Relaxed structures: Ag2HgGeTe4

In Ag2HgGeTe4, every Te atom was replaced by S or Se. Each began in the structure of Ag2HgGeTe4, and the atoms and the lattice relaxed within its symmetry.

Ag2HgGeTe4 (I-4), relaxed in optB88-vdW (VASP):
{"group": "I-4", "cell": {"a": 6.453, "c": 12.721}, "sites": [["Ag", "2a", 0, 0, 0], ["Ag", "2d", 0, 0.5, 0.75], ["Ge", "2c", 0, 0.5, 0.25], ["Hg", "2b", 0, 0, 0.5], ["Te", "8g", 0.2343, 0.2528, 0.13]]}

Ag2HgGeTe4 (I-4), relaxed in MS1 (VASP):
{"group": "I-4", "cell": {"a": 6.367, "c": 12.492}, "sites": [["Ag", "2a", 0, 0, 0], ["Ag", "2d", 0, 0.5, 0.75], ["Ge", "2c", 0, 0.5, 0.25], ["Hg", "2b", 0, 0, 0.5], ["Te", "8g", 0.2354, 0.2538, 0.1294]]}

Ag2HgGeS4 (I-4), relaxed in PBEsol (our DFT code):
{"group": "I-4", "cell": {"a": 5.703, "c": 11.052}, "sites": [["Ag", "2a", 0, 0, 0], ["Ag", "2d", 0, 0.5, 0.75], ["Ge", "2c", 0, 0.5, 0.25], ["Hg", "2b", 0, 0, 0.5], ["S", "8g", 0.2255, 0.2659, 0.1349]]}

Ag2HgGeS4 (I-4), relaxed in optB88-vdW (VASP):
{"group": "I-4", "cell": {"a": 5.828, "c": 11.209}, "sites": [["Ag", "2a", 0, 0, 0], ["Ag", "2d", 0, 0.5, 0.75], ["Ge", "2c", 0, 0.5, 0.25], ["Hg", "2b", 0, 0, 0.5], ["S", "8g", 0.2239, 0.2672, 0.1354]]}

Ag2HgGeS4 (I-4), relaxed in MS1 (VASP):
{"group": "I-4", "cell": {"a": 5.81, "c": 11.066}, "sites": [["Ag", "2a", 0, 0, 0], ["Ag", "2d", 0, 0.5, 0.75], ["Ge", "2c", 0, 0.5, 0.25], ["Hg", "2b", 0, 0, 0.5], ["S", "8g", 0.2226, 0.2728, 0.1356]]}

Ag2HgGeS4 (I-4), relaxed in HSE06 (our DFT code):
{"group": "I-4", "cell": {"a": 5.826, "c": 11.045}, "sites": [["Ag", "2a", 0, 0, 0], ["Ag", "2d", 0, 0.5, 0.75], ["Ge", "2c", 0, 0.5, 0.25], ["Hg", "2b", 0, 0, 0.5], ["S", "8g", 0.223, 0.2761, 0.1356]]}

Ag2HgGeSe4 (I-4), relaxed in PBEsol (our DFT code):
{"group": "I-4", "cell": {"a": 5.964, "c": 11.638}, "sites": [["Ag", "2a", 0, 0, 0], ["Ag", "2d", 0, 0.5, 0.75], ["Ge", "2c", 0, 0.5, 0.25], ["Hg", "2b", 0, 0, 0.5], ["Se", "8g", 0.2292, 0.2604, 0.1329]]}

Ag2HgGeSe4 (I-4), relaxed in optB88-vdW (VASP):
{"group": "I-4", "cell": {"a": 6.093, "c": 11.825}, "sites": [["Ag", "2a", 0, 0, 0], ["Ag", "2d", 0, 0.5, 0.75], ["Ge", "2c", 0, 0.5, 0.25], ["Hg", "2b", 0, 0, 0.5], ["Se", "8g", 0.228, 0.2611, 0.1333]]}

Ag2HgGeSe4 (I-4), relaxed in MS1 (VASP):
{"group": "I-4", "cell": {"a": 6.051, "c": 11.665}, "sites": [["Ag", "2a", 0, 0, 0], ["Ag", "2d", 0, 0.5, 0.75], ["Ge", "2c", 0, 0.5, 0.25], ["Hg", "2b", 0, 0, 0.5], ["Se", "8g", 0.2275, 0.2654, 0.1331]]}

Ag2HgGeSe4 (I-4), relaxed in HISS (our DFT code):
{"group": "I-4", "cell": {"a": 6.067, "c": 11.496}, "sites": [["Ag", "2a", 0, 0, 0], ["Ag", "2d", 0, 0.5, 0.75], ["Ge", "2c", 0, 0.5, 0.25], ["Hg", "2b", 0, 0, 0.5], ["Se", "8g", 0.2261, 0.2728, 0.1338]]}

Ag2HgGeSe4 (I-4), relaxed in HSE06 (our DFT code):
{"group": "I-4", "cell": {"a": 6.083, "c": 11.609}, "sites": [["Ag", "2a", 0, 0, 0], ["Ag", "2d", 0, 0.5, 0.75], ["Ge", "2c", 0, 0.5, 0.25], ["Hg", "2b", 0, 0, 0.5], ["Se", "8g", 0.2264, 0.2702, 0.1338]]}
